Relaxed surfaces of Ni3Mg10O16 (Pmmn)

Miller indices refer to the conventional cell with roughly a = 5.8 Å, b = 5.9 Å, c = 16.6 Å. A slab's termination, or an adsorbate's site, needn't be the most stable one. Unless it was free, the lattice is the bulk crystal's, which may come from another functional.

A (001) slab (20 Mg, 6 Ni and 32 O atoms), relaxed in r2SCAN with the first 28 atoms held:
58
Lattice="5.8165 0 0 0 5.9026 0 0 0 28.9729" pbc="T T F"
O 2.908 2.951 11.282
Mg 1.454 1.476 11.449
Mg 4.362 1.476 11.449
Mg 1.454 4.427 11.449
Mg 4.362 4.427 11.449
O 0 0 11.615
O 2.908 0 11.645
Ni 0 0 13.498
Ni 2.908 0 13.512
O 1.459 1.211 13.495
O 4.358 1.211 13.495
O 1.459 4.691 13.495
O 4.358 4.691 13.495
O 0 0 15.366
O 2.908 0 15.45
Mg 1.419 1.529 15.525
Mg 4.397 1.529 15.525
Mg 1.419 4.374 15.525
Mg 4.397 4.374 15.525
O 0 2.951 15.637
O 2.908 2.951 15.738
Mg 2.908 0 17.642
O 1.591 1.595 17.631
O 4.225 1.595 17.631
Mg 0 2.951 17.643
Ni 2.908 2.951 17.631
O 1.591 4.308 17.631
O 4.225 4.308 17.631
O 0 0 7.144
O 2.908 0 7.143
Mg 1.454 1.363 7.421
Mg 4.363 1.363 7.421
Mg 1.454 4.539 7.421
Mg 4.363 4.539 7.421
O 0 2.951 7.471
O 2.908 2.951 7.475
O 1.456 1.74 9.409
O 4.361 1.74 9.409
Ni 0 2.951 9.387
Ni 2.908 2.951 9.391
O 1.456 4.162 9.409
O 4.361 4.162 9.409
O 0 2.951 11.265
O 2.908 2.951 19.519
O 2.908 0 19.714
Mg 1.474 1.492 19.732
Mg 4.343 1.492 19.732
O 0 2.951 19.714
Mg 1.474 4.41 19.732
Mg 4.343 4.41 19.732
O 0 0 19.88
Ni 0 0 21.687
Mg 2.908 0 21.837
O 1.302 1.315 21.79
O 4.515 1.315 21.79
Mg 0 2.951 21.837
O 1.302 4.588 21.79
O 4.515 4.588 21.79

A (101) slab (40 Mg, 12 Ni and 64 O atoms), relaxed in r2SCAN:
116
Lattice="5.9026 0 0 0 17.5386 0 0 0 25.2946" pbc="T T F"
O 2.975 2.067 7.262
Mg 1.36 6.554 7.34
O 2.974 11.016 7.344
O 1.426 8.337 7.947
Mg 2.975 16.118 7.865
Mg 2.991 3.812 7.969
O 4.574 8.375 7.992
O 1.347 17.063 8.044
O 4.605 17.06 8.044
Ni 2.973 12.594 8.081
O 2.827 5.744 8.328
Mg 1.615 1.39 8.512
Mg 4.341 1.387 8.507
Mg 1.577 10.201 8.538
Mg 4.404 10.228 8.538
O 2.973 14.34 8.515
O 0.016 6.057 8.573
O 0.023 14.832 8.68
Mg 3.047 7.73 9.113
Ni 0.009 7.873 9.156
Ni 0.026 16.559 9.194
O 4.362 3.379 9.339
O 1.7 12.142 9.285
O 4.252 12.156 9.285
O 1.595 3.359 9.35
O 0.026 0.969 9.831
Mg 4.474 5.391 9.798
O 0.044 9.677 9.762
Mg 1.476 5.375 9.9
Mg 1.467 14.176 9.879
Mg 4.479 14.182 9.88
O 2.982 1.165 10.018
O 2.99 9.877 9.993
O 1.415 7.394 10.411
O 4.58 7.392 10.405
Mg 0.026 2.924 10.596
Ni 2.98 2.945 10.606
O 1.256 16.093 10.606
O 4.701 16.096 10.609
Ni 2.977 11.69 10.653
O 2.984 4.75 11.176
O 2.972 13.465 11.209
Mg 1.553 0.458 11.294
Mg 4.414 0.46 11.294
O 0.025 4.905 11.266
Mg 1.475 9.286 11.309
Mg 4.512 9.316 11.316
O 0.021 13.839 11.35
O 1.638 2.516 11.848
O 4.328 2.52 11.845
Mg 0.041 6.854 11.92
Ni 0.028 15.627 11.941
O 1.757 11.245 11.961
O 4.201 11.257 11.964
Mg 4.453 4.438 12.633
O 0.034 8.74 12.583
Mg 1.495 13.192 12.646
Mg 4.447 13.205 12.649
O 0.036 17.395 12.569
O 2.985 0.118 12.712
Mg 1.501 4.42 12.661
O 2.988 9.001 12.726
O 1.249 15.14 13.331
O 4.708 15.152 13.333
Mg 2.992 2.004 13.374
O 1.377 6.338 13.449
O 4.589 6.342 13.446
Ni 2.979 10.77 13.353
O 2.973 12.558 13.945
O 2.976 3.953 14.028
Mg 1.462 8.399 14
Mg 4.505 8.4 14
Mg 1.561 17.081 13.978
Mg 4.426 17.111 13.986
O 0.032 4.109 14.119
O 0.02 12.932 14.085
Ni 0.026 14.707 14.642
Ni 0.029 5.913 14.688
Mg 2.977 5.934 14.698
O 1.75 10.301 14.686
O 4.207 10.303 14.689
O 1.628 1.466 14.89
O 4.366 1.465 14.883
O 0.031 7.694 15.276
O 0.038 16.519 15.302
Mg 4.428 3.483 15.394
Mg 1.528 12.215 15.414
Mg 4.419 12.221 15.415
Mg 1.523 3.467 15.497
O 2.977 7.889 15.464
O 2.995 16.72 15.532
O 4.546 5.499 15.944
O 1.411 5.48 15.956
O 1.301 14.241 16.01
O 4.651 14.254 16.009
Ni 2.96 0.986 16.139
Ni 2.977 9.837 16.101
Mg 0.095 1.128 16.181
O 2.975 11.565 16.615
O 2.967 2.802 16.722
Mg 1.389 7.471 16.788
Mg 4.566 7.468 16.783
O 0.022 12.057 16.779
Mg 1.453 16.169 16.757
Mg 4.528 16.195 16.757
O 5.778 3.114 16.967
Ni 0.022 13.803 17.213
O 1.623 0.483 17.303
O 4.377 0.522 17.347
Mg 0.04 5.046 17.326
O 1.653 9.337 17.251
O 4.299 9.334 17.251
Mg 0.024 10.279 17.43
Mg 4.311 2.304 17.955
O 0.024 6.791 18.033
O 0.022 15.381 17.95

A (001) slab (20 Mg, 6 Ni and 32 O atoms), relaxed in r2SCAN with the first 28 atoms held:
58
Lattice="5.8165 0 0 0 5.9026 0 0 0 28.9844" pbc="T T F"
O 0 0 11.341
O 2.908 0 11.442
Mg 1.489 1.422 11.553
Mg 4.327 1.422 11.553
O 0 2.951 11.629
Mg 1.489 4.48 11.553
Mg 4.327 4.48 11.553
O 2.908 2.951 11.713
O 1.449 1.74 13.584
O 4.367 1.74 13.584
Ni 0 2.951 13.567
Ni 2.908 2.951 13.581
O 1.449 4.163 13.584
O 4.367 4.163 13.584
O 0 2.951 15.434
O 2.908 2.951 15.463
Mg 1.454 1.476 15.63
Mg 4.362 1.476 15.63
Mg 1.454 4.427 15.63
Mg 4.362 4.427 15.63
O 0 0 15.796
O 2.908 0 15.826
Ni 0 0 17.679
Ni 2.908 0 17.693
O 1.459 1.211 17.676
O 4.358 1.211 17.676
O 1.459 4.691 17.676
O 4.358 4.691 17.676
O 2.908 2.951 7.117
O 2.908 0 7.362
Mg 1.5 1.527 7.409
Mg 4.316 1.527 7.409
O 0 2.951 7.357
Mg 1.5 4.376 7.409
Mg 4.316 4.376 7.409
O 0 0 7.492
Ni 0 0 9.442
Mg 2.908 0 9.436
Mg 0 2.951 9.44
O 1.314 1.354 9.46
O 4.503 1.354 9.46
O 1.314 4.549 9.46
O 4.503 4.549 9.46
O 0 0 19.543
O 2.908 0 19.62
Mg 1.402 1.509 19.716
Mg 4.414 1.509 19.716
Mg 1.402 4.393 19.716
Mg 4.414 4.393 19.716
O 0 2.951 19.812
O 2.908 2.951 19.881
Ni 2.908 2.951 21.687
O 1.619 1.625 21.791
O 4.197 1.625 21.791
Mg 0 2.951 21.845
O 1.619 4.277 21.791
O 4.197 4.277 21.791
Mg 2.908 0 21.868

A (110) slab (60 Mg, 18 Ni and 96 O atoms), relaxed in r2SCAN with the first 58 atoms held:
174
Lattice="8.2869 0 0 0 16.546 0 0 0 25.0486" pbc="T T F"
O 2.009 2.046 11.303
O 6.152 14.5 11.303
Mg 6.324 4.076 11.43
Mg 2.18 12.47 11.43
Mg 2.194 0 11.492
Mg 6.337 0 11.492
O 0.122 0.166 11.492
Ni 0.122 2.049 11.492
O 0.122 3.917 11.492
O 4.265 4.289 11.492
O 2.375 6.182 11.478
Ni 4.265 6.182 11.492
O 6.156 6.182 11.506
O 4.265 8.076 11.492
Mg 2.194 8.273 11.492
Mg 6.337 8.273 11.492
O 0.122 8.47 11.492
Ni 0.122 10.364 11.492
O 2.013 10.364 11.506
O 6.518 10.364 11.478
O 0.122 12.257 11.492
O 4.265 12.629 11.492
Ni 4.265 14.497 11.492
O 4.265 16.38 11.492
Mg 2.207 4.076 11.554
Mg 6.35 12.47 11.554
O 6.522 2.046 11.681
O 2.379 14.5 11.681
O 8.248 2.046 13.381
O 4.307 6.182 13.382
O 0.164 10.364 13.382
O 4.104 14.5 13.381
Mg 0.152 0 13.563
Mg 4.296 0 13.563
O 6.367 0.196 13.563
Ni 6.367 2.063 13.563
O 6.367 4.001 13.563
Mg 0.215 4.076 13.576
Mg 4.233 4.076 13.551
O 2.224 4.188 13.563
Mg 2.224 6.195 13.563
Mg 6.367 6.193 13.563
Mg 0.152 8.273 13.563
O 2.224 8.268 13.563
Mg 4.296 8.273 13.563
O 6.367 8.278 13.563
Mg 2.224 10.353 13.563
Mg 6.367 10.351 13.563
O 6.367 12.358 13.563
Mg 0.09 12.47 13.551
O 2.224 12.545 13.563
Mg 4.358 12.47 13.576
Ni 2.224 14.483 13.563
O 2.224 16.35 13.563
O 4.487 2.046 13.746
O 0.141 6.182 13.745
O 4.284 10.364 13.745
O 0.344 14.5 13.746
O 5.935 2.063 7.076
O 1.792 14.483 7.076
Mg 2.154 4.152 7.328
O 0.1 4.339 7.346
O 6.549 6.201 7.333
O 0.113 8.043 7.349
Mg 2.184 8.27 7.3
Mg 6.328 8.276 7.3
O 4.256 8.503 7.349
O 2.406 10.345 7.333
O 4.243 12.207 7.346
Mg 6.298 12.394 7.328
Mg 6.282 0.091 7.365
O 4.194 0.198 7.395
O 4.191 3.903 7.38
Mg 6.297 4.075 7.353
O 1.961 6.187 7.381
O 6.105 10.359 7.381
Mg 2.153 12.471 7.353
O 0.047 12.643 7.38
O 0.051 16.348 7.395
Mg 2.139 16.455 7.365
O 2.294 2.052 7.527
Ni 4.206 2.056 7.481
Ni 0.1 6.191 7.455
Ni 4.244 10.355 7.455
Ni 0.063 14.49 7.481
O 6.438 14.494 7.527
O 3.999 2.053 9.28
O 0.123 6.186 9.261
O 4.267 10.36 9.261
O 8.142 14.493 9.28
Mg 0.08 0.019 9.417
O 2.15 0.193 9.433
Ni 2.133 2.064 9.424
Mg 0.023 4.047 9.385
O 2.154 4.006 9.437
Mg 4.308 4.1 9.424
O 6.315 4.193 9.41
Mg 2.199 6.208 9.421
Mg 6.295 6.198 9.395
Mg 4.254 8.243 9.399
Mg 0.111 8.303 9.399
O 2.183 8.281 9.424
O 6.326 8.265 9.424
Mg 2.151 10.348 9.395
Mg 6.343 10.338 9.421
Mg 0.165 12.446 9.424
O 2.172 12.353 9.41
Mg 4.167 12.499 9.385
O 6.298 12.54 9.437
Ni 6.277 14.482 9.424
O 6.293 16.353 9.433
Mg 4.223 16.527 9.417
O 0.268 2.045 9.61
O 4.234 6.181 9.607
O 0.091 10.365 9.607
O 4.412 14.501 9.61
O 6.226 2.059 15.444
O 2.083 14.487 15.444
Mg 6.412 0.024 15.635
O 4.342 0.162 15.623
Ni 4.356 2.054 15.63
O 4.33 3.92 15.62
Mg 2.238 4.113 15.58
O 0.171 4.289 15.635
Ni 0.167 6.185 15.649
O 2.053 6.193 15.637
O 6.568 6.19 15.611
O 0.162 8.073 15.631
Mg 2.233 8.277 15.639
Mg 6.376 8.269 15.639
O 4.305 8.473 15.631
O 2.424 10.356 15.611
Ni 4.31 10.361 15.649
O 6.196 10.353 15.637
O 4.315 12.257 15.635
Mg 6.382 12.433 15.58
O 0.186 12.626 15.62
Ni 0.213 14.492 15.63
O 0.199 16.384 15.623
Mg 2.268 16.522 15.635
Mg 6.399 4.098 15.708
Mg 2.255 12.448 15.708
O 2.483 2.053 15.783
O 6.627 14.493 15.783
O 4.181 2.057 17.531
O 0.038 14.489 17.531
Ni 2.286 2.081 17.58
O 0.208 6.19 17.592
O 4.351 10.356 17.592
Ni 6.43 14.465 17.58
Mg 0.209 0.088 17.675
O 2.299 0.239 17.668
Mg 0.085 3.99 17.678
O 2.279 4.009 17.672
Mg 4.409 4.162 17.702
O 6.399 4.244 17.715
Mg 2.309 6.202 17.657
Mg 6.312 6.214 17.679
Mg 4.307 8.207 17.68
Mg 0.164 8.34 17.68
O 2.237 8.284 17.717
O 6.381 8.262 17.717
Mg 2.169 10.332 17.679
Mg 6.452 10.344 17.657
O 2.256 12.302 17.715
Mg 0.266 12.384 17.702
O 6.423 12.537 17.672
Mg 4.228 12.556 17.678
O 6.442 16.307 17.668
Mg 4.352 16.458 17.675
O 0.554 2.058 17.968
O 4.277 6.194 17.965
O 0.134 10.352 17.965
O 4.698 14.488 17.968

A (111) slab (60 Mg, 18 Ni and 96 O atoms), relaxed in r2SCAN with the first 65 atoms held:
174
Lattice="8.2869 0 0 4.0825 17.0568 0 0 0 26.0917" pbc="T T F"
O 8.57 16.482 10.894
Mg 4.233 1.442 11.198
O 6.367 1.365 11.192
Mg 8.502 1.435 11.222
O 2.224 1.547 11.237
O 8.409 9.878 11.188
Mg 10.467 10.099 11.179
Mg 6.35 10.068 11.3
O 4.265 10.238 11.278
O 4.307 3.525 11.546
O 6.152 12.099 11.549
Mg 2.224 3.493 11.725
Mg 6.367 3.492 11.724
Ni 4.265 12.05 11.732
O 8.428 3.437 11.897
O 10.665 12.007 11.916
O 2.224 5.504 12.228
Mg 4.296 5.509 12.23
O 6.367 5.515 12.231
Mg 8.439 5.509 12.23
O 4.265 13.876 12.189
Mg 6.337 14.038 12.23
Mg 10.48 14.038 12.23
O 8.409 14.199 12.27
O 10.295 16.069 12.543
O 8.451 7.582 12.562
Mg 2.224 7.527 12.735
Mg 6.367 7.526 12.734
Ni 8.409 16.025 12.727
O 4.284 7.494 12.913
O 6.522 15.977 12.91
O 4.326 0.781 13.181
Mg 2.241 0.951 13.159
O 6.367 9.472 13.222
Mg 8.377 9.583 13.237
Mg 6.411 0.92 13.28
O 8.47 1.141 13.271
Mg 4.358 9.577 13.261
O 10.511 9.654 13.267
O 4.104 11.594 13.565
O 2.073 2.974 13.745
O 6.579 2.981 13.717
Ni 8.47 2.978 13.731
Ni 10.511 11.533 13.738
O 8.631 11.506 13.919
O 8.47 4.815 14.191
Mg 2.254 5.006 14.239
Mg 6.398 5.006 14.239
O 10.511 13.345 14.191
Mg 4.296 13.535 14.239
Mg 8.439 13.535 14.239
O 4.326 5.197 14.287
O 6.367 13.725 14.287
O 8.248 15.564 14.559
O 2.435 7.038 14.733
Ni 4.326 7.035 14.747
Ni 6.367 15.536 14.74
O 6.217 7.031 14.761
O 4.487 15.475 14.913
Mg 0.151 0.435 15.217
O 2.285 0.359 15.211
Mg 4.419 0.429 15.241
O 4.326 8.871 15.207
Mg 6.385 9.092 15.198
O 6.428 0.541 15.256
O 2.236 2.647 7.194
O 6.343 2.617 7.182
O 4.268 11.13 7.178
Mg 6.16 11.349 7.228
O 8.265 11.352 7.235
Mg 4.271 2.638 7.264
Mg 8.454 2.712 7.282
Mg 10.676 11.506 7.391
O 10.021 13.299 7.409
O 8.432 4.656 7.485
Mg 6.436 4.544 7.756
Mg 2.146 4.556 7.772
Ni 8.304 13.118 7.836
O 4.295 4.554 7.851
O 6.42 13.136 7.928
O 2.214 6.541 8.228
O 6.361 6.514 8.231
Mg 8.428 6.48 8.245
Mg 10.384 15.04 8.228
Mg 4.292 6.558 8.292
O 8.297 14.922 8.25
Mg 6.262 15.134 8.29
O 4.169 15.206 8.328
O 5.91 17.053 8.483
O 4.315 8.506 8.61
Mg 6.265 8.43 8.822
Mg 2.308 8.462 8.783
O 8.377 8.484 8.848
Ni 4.193 16.96 8.846
O 10.569 16.967 8.9
O 8.401 1.762 9.129
Mg 2.22 1.882 9.14
Mg 6.341 1.953 9.099
O 10.462 10.44 9.088
Mg 4.226 10.471 9.096
Mg 8.448 10.538 9.138
O 4.288 2.156 9.234
O 6.323 10.641 9.214
O 8.147 12.6 9.57
O 2.414 4.016 9.735
Ni 4.291 4.003 9.723
O 6.183 3.977 9.742
Ni 6.269 12.547 9.739
O 4.411 12.473 9.904
O 4.298 5.817 10.207
Mg 2.218 6.011 10.238
Mg 6.37 5.992 10.237
O 6.276 14.349 10.217
Mg 4.201 14.491 10.227
Mg 8.36 14.564 10.244
O 8.435 6.208 10.291
O 10.426 14.717 10.289
O 3.995 16.549 10.599
Ni 8.423 8.041 10.732
Ni 10.42 16.535 10.736
O 2.022 8.049 10.76
O 6.545 8.033 10.751
Mg 2.268 9.023 15.303
O 8.48 9.241 15.274
O 8.498 2.514 15.554
O 10.375 11.079 15.551
Mg 2.24 2.494 15.736
Mg 6.441 2.5 15.742
Ni 8.513 11.054 15.737
O 4.32 2.439 15.88
O 6.639 11.026 15.89
O 6.403 4.498 16.241
Mg 8.473 4.482 16.21
O 8.503 12.885 16.206
Mg 10.577 13.01 16.206
O 2.258 4.506 16.252
Mg 4.334 4.554 16.266
Mg 6.42 13.08 16.258
O 4.351 13.181 16.257
O 4.351 6.606 16.62
O 6.232 15.094 16.589
Ni 4.357 15.028 16.77
Mg 2.317 6.522 16.949
Mg 6.362 6.572 16.905
O 10.78 14.989 16.987
O 8.458 6.475 17.056
Mg 6.449 0.028 17.212
O 2.252 8.474 17.213
Mg 8.588 8.617 17.24
O 6.472 8.674 17.233
O 4.319 16.834 17.19
O 4.361 0.168 17.283
Mg 4.226 8.684 17.266
Mg 6.373 17.031 17.307
Ni 4.343 1.98 17.625
Ni 6.455 10.54 17.621
O 8.346 10.59 17.583
O 2.49 1.94 17.703
O 6.182 1.975 17.743
O 4.73 10.45 17.997
O 4.322 3.74 18.179
O 8.462 4.005 18.231
O 6.466 12.3 18.157
Mg 4.409 12.398 18.168
O 10.623 12.545 18.194
Mg 2.296 3.873 18.286
Mg 6.345 3.916 18.284
Mg 8.506 12.514 18.277
Ni 10.638 14.275 18.634
O 4.181 14.436 18.554
Ni 8.463 5.71 18.667
O 1.937 5.756 18.845
O 6.693 5.824 18.799
O 9.108 14.137 19.313
